Relaxed point defects in HfO2 (P21/c)

Each is one defect in a periodic cell, named by the atoms that it adds and removes. Nearby atoms may have rearranged, and its site needn't be the most stable one. Unless it was free, the lattice is the bulk crystal's, which may come from another functional.

Lu in place of one Hf atom (Hf47LuO96, charge -1), loosely relaxed in r2SCAN:
144
Lattice="-4.2497 10.3618 -5.2184 -4.2497 -10.3618 -5.2184 -6.8444 0 10.4574" pbc="T T T"
Lu -7.589 0.198 -8.906
O -8.751 -1.393 -7.68
O -6.859 -4.306 -7.031
O -6.819 0.895 -6.922
Hf -10.253 -0.212 -6.738
Hf -8.044 -2.815 -6.304
Hf -8.038 2.361 -6.297
O -6.327 -1.726 -6.01
O -6.325 3.481 -6.008
O -4.529 -9.068 -5.386
O -4.489 -3.919 -5.339
O -9.609 1.248 -5.301
O -4.472 1.262 -5.321
O -4.495 6.415 -5.338
O -9.124 -1.257 -5.082
O -7.294 -3.471 -4.407
O -7.311 1.743 -4.375
O -7.3 6.894 -4.417
Hf -5.561 -7.57 -4.127
Hf -10.69 -2.37 -4.126
Hf -5.581 -2.373 -4.134
Hf -5.579 2.805 -4.131
Hf -5.582 7.984 -4.137
Hf -8.465 -4.971 -3.689
Hf -3.353 -4.962 -3.696
Hf -8.476 0.221 -3.682
Hf -3.355 0.22 -3.695
Hf -8.471 5.395 -3.694
Hf -3.352 5.393 -3.702
O -6.752 -6.063 -3.405
O -11.866 -0.874 -3.398
O -6.758 -0.87 -3.409
O -6.755 4.312 -3.408
O -4.99 -8.984 -2.66
O -10.033 -3.85 -2.726
O -4.927 -3.846 -2.728
O -10.045 1.336 -2.706
O -4.931 1.327 -2.724
O -4.926 6.482 -2.738
O -4.421 -6.499 -2.492
O -9.559 -1.336 -2.478
O -4.451 -1.335 -2.493
O -9.551 3.846 -2.488
O -4.443 3.834 -2.491
O -7.725 -4.318 -1.799
O -2.608 -4.297 -1.81
O -12.838 0.869 -1.794
O -7.733 0.863 -1.787
O -2.616 0.877 -1.813
O -7.725 6.052 -1.802
Hf -6.003 -5.408 -1.524
Hf -11.127 -0.222 -1.505
Hf -6.012 -0.217 -1.521
Hf -6.007 4.96 -1.526
Hf -8.901 -2.814 -1.081
Hf -3.794 -2.807 -1.088
Hf -8.906 2.371 -1.072
Hf -3.783 2.373 -1.08
Hf -8.898 7.556 -1.077
O -7.184 -6.908 -0.799
O -12.303 -1.72 -0.785
O -7.186 -1.726 -0.804
O -2.116 -1.697 -0.8
O -7.186 3.457 -0.802
O -2.087 3.48 -0.795
O -7.192 8.645 -0.79
O -10.455 -3.943 -0.116
O -5.362 -3.927 -0.118
O -10.466 1.253 -0.102
O -5.357 1.255 -0.116
O -10.469 6.443 -0.107
O -5.357 6.435 -0.118
O -9.983 -6.445 0.13
O -4.879 -6.434 0.122
O -9.981 -1.262 0.126
O -4.883 -1.255 0.121
O -9.969 3.935 0.122
O -4.878 3.925 0.123
O -8.156 -8.64 0.815
O -13.267 -3.475 0.812
O -8.158 -3.461 0.81
O -8.157 1.718 0.814
O -3.049 1.721 0.809
O -13.241 1.808 0.786
O -8.154 6.896 0.81
Hf -6.438 -7.557 1.094
Hf -11.539 -2.382 1.105
Hf -6.443 -2.372 1.088
Hf -11.554 2.818 1.09
Hf -6.444 2.804 1.089
Hf -9.331 -4.968 1.535
Hf -9.34 0.212 1.544
Hf -4.217 0.216 1.527
Hf -9.334 5.401 1.54
O -7.609 -6.044 1.803
O -7.608 -0.866 1.808
O -2.508 -0.867 1.803
O -12.715 4.339 1.818
O -7.616 4.307 1.812
O -12.624 -0.911 1.868
O -10.898 -3.853 2.508
O -5.782 -3.843 2.493
O -10.889 1.343 2.515
O -5.79 1.335 2.493
O -10.896 6.525 2.509
O -10.419 -6.509 2.74
O -5.304 -1.338 2.731
O -5.306 3.843 2.734
O -10.412 9.033 2.722
O -10.344 -1.341 2.758
O -10.412 3.858 2.751
O -8.58 -4.301 3.417
O -8.576 0.879 3.423
O -3.495 0.855 3.427
O -8.582 6.051 3.421
Hf -11.99 -5.402 3.717
Hf -6.862 -5.39 3.699
Hf -11.984 -0.224 3.72
Hf -6.869 -0.216 3.7
Hf -11.99 4.961 3.714
Hf -6.875 4.959 3.703
Hf -9.758 -2.807 4.149
Hf -9.766 2.373 4.15
Hf -4.65 2.368 4.14
Hf -9.756 -7.986 4.159
Hf -9.777 7.559 4.151
O -8.03 -6.876 4.4
O -8.039 -1.716 4.432
O -8.047 3.463 4.431
O -6.215 1.253 5.104
O -5.73 -1.254 5.341
O -10.898 9.038 5.29
O -10.856 -6.422 5.352
O -10.852 -1.26 5.363
O -10.845 3.914 5.358
O -9.017 -3.458 6.039
O -9.008 1.708 6.035
Hf -7.301 -2.368 6.319
Hf -7.3 2.804 6.321
Hf -5.084 0.218 6.753
O -8.487 -0.877 7.046
O -8.484 4.296 7.048
O -6.644 1.331 7.707
Hf -7.738 -0.219 8.934

Lu in place of one Hf atom (Hf47LuO96, charge +1), loosely relaxed in r2SCAN:
144
Lattice="-4.2497 10.3618 -5.2184 -4.2497 -10.3618 -5.2184 -6.8444 0 10.4574" pbc="T T T"
Lu -7.695 0.04 -8.938
O -8.758 -1.395 -7.669
O -6.574 1.211 -7.273
O -6.859 -4.283 -7.032
Hf -10.285 -0.214 -6.716
Hf -8.056 -2.814 -6.29
Hf -8.108 2.453 -6.289
O -6.37 -1.601 -6.012
O -6.371 3.536 -5.989
O -4.374 -9.07 -5.366
O -4.494 -3.926 -5.338
O -4.466 1.229 -5.342
O -9.623 1.264 -5.289
O -4.504 6.401 -5.327
O -9.137 -1.255 -5.076
O -7.225 1.588 -4.577
O -7.278 -3.469 -4.43
O -7.32 6.86 -4.418
Hf -5.578 2.792 -4.155
Hf -5.554 -7.561 -4.112
Hf -10.699 -2.363 -4.11
Hf -5.584 -2.358 -4.133
Hf -5.63 7.942 -4.137
Hf -8.47 -4.964 -3.697
Hf -3.342 -4.95 -3.692
Hf -8.474 0.207 -3.687
Hf -3.355 0.214 -3.688
Hf -8.486 5.377 -3.661
Hf -3.37 5.386 -3.703
O -6.757 -6.068 -3.407
O -11.874 -0.858 -3.373
O -6.779 -0.904 -3.375
O -6.796 4.231 -3.375
O -10.036 -3.846 -2.722
O -4.937 -3.829 -2.727
O -10.044 1.324 -2.688
O -4.919 1.33 -2.731
O -4.941 6.478 -2.729
O -4.944 -8.998 -2.626
O -4.447 -6.467 -2.493
O -9.563 -1.329 -2.469
O -4.45 -1.323 -2.499
O -9.581 3.83 -2.456
O -4.438 3.839 -2.492
O -7.729 -4.296 -1.813
O -2.619 -4.288 -1.812
O -7.7 0.914 -1.838
O -2.592 0.884 -1.815
O -7.719 6.05 -1.804
O -12.887 0.87 -1.695
Hf -6.036 -5.383 -1.523
Hf -11.139 -0.209 -1.483
Hf -6.01 -0.218 -1.517
Hf -6.008 4.944 -1.519
Hf -8.901 -2.795 -1.077
Hf -3.821 -2.81 -1.091
Hf -8.899 2.363 -1.061
Hf -3.773 2.373 -1.084
Hf -8.906 7.536 -1.071
O -7.195 -6.885 -0.765
O -12.31 -1.726 -0.783
O -7.194 -1.707 -0.776
O -2.142 -1.704 -0.799
O -7.198 3.468 -0.772
O -2.051 3.466 -0.791
O -7.204 8.644 -0.774
O -12.362 3.345 -0.633
O -10.455 -3.928 -0.114
O -5.378 -3.943 -0.101
O -10.492 1.265 -0.062
O -5.334 1.259 -0.115
O -10.472 6.419 -0.092
O -5.357 6.435 -0.11
O -4.874 -6.461 0.133
O -9.98 -6.433 0.127
O -9.985 -1.258 0.134
O -4.88 -1.263 0.124
O -4.865 3.921 0.119
O -9.987 3.922 0.156
O -8.168 -8.651 0.839
O -13.282 -3.467 0.817
O -8.148 -3.479 0.822
O -8.138 1.698 0.805
O -3.002 1.696 0.799
O -8.158 6.902 0.823
Hf -6.463 -7.577 1.12
Hf -11.55 -2.396 1.09
Hf -6.429 -2.39 1.105
Hf -6.428 2.806 1.095
Hf -11.464 2.842 1.218
Hf -9.326 -4.959 1.527
Hf -9.289 0.199 1.538
Hf -4.212 0.214 1.523
Hf -9.311 5.413 1.552
O -7.59 -0.886 1.823
O -2.501 -0.874 1.816
O -13.322 1.847 1.828
O -7.611 4.301 1.82
O -12.669 4.398 1.81
O -7.66 -6.113 1.893
O -12.623 -0.89 1.856
O -10.888 -3.855 2.504
O -5.813 -3.886 2.526
O -10.807 1.324 2.533
O -5.778 1.327 2.494
O -10.884 6.527 2.523
O -10.446 -6.504 2.709
O -5.284 -1.361 2.733
O -5.294 3.843 2.731
O -10.415 9.035 2.728
O -10.341 -1.353 2.767
O -10.404 3.844 2.763
O -8.548 0.855 3.44
O -3.487 0.871 3.427
O -8.577 6.042 3.431
O -8.603 -4.37 3.462
Hf -12.016 -5.373 3.712
Hf -11.858 -0.277 3.695
Hf -6.845 -0.229 3.71
Hf -12.007 4.981 3.725
Hf -6.857 4.966 3.699
Hf -6.902 -5.447 3.758
Hf -9.854 -7.92 4.024
Hf -4.655 2.373 4.147
Hf -9.775 7.543 4.148
Hf -9.732 -2.835 4.165
Hf -9.736 2.352 4.164
O -8.019 -1.745 4.427
O -8.039 3.461 4.423
O -6.21 1.253 5.108
O -10.836 -1.28 5.349
O -10.946 8.99 5.264
O -10.816 -6.452 5.354
O -5.725 -1.259 5.353
O -10.859 3.891 5.357
O -9.021 -3.446 6.049
O -9.012 1.708 6.038
Hf -7.292 -2.378 6.322
Hf -7.318 2.814 6.29
Hf -5.093 0.201 6.764
O -8.482 -0.882 7.049
O -8.494 4.309 7.043
O -6.662 1.343 7.69
Hf -7.751 -0.247 8.922
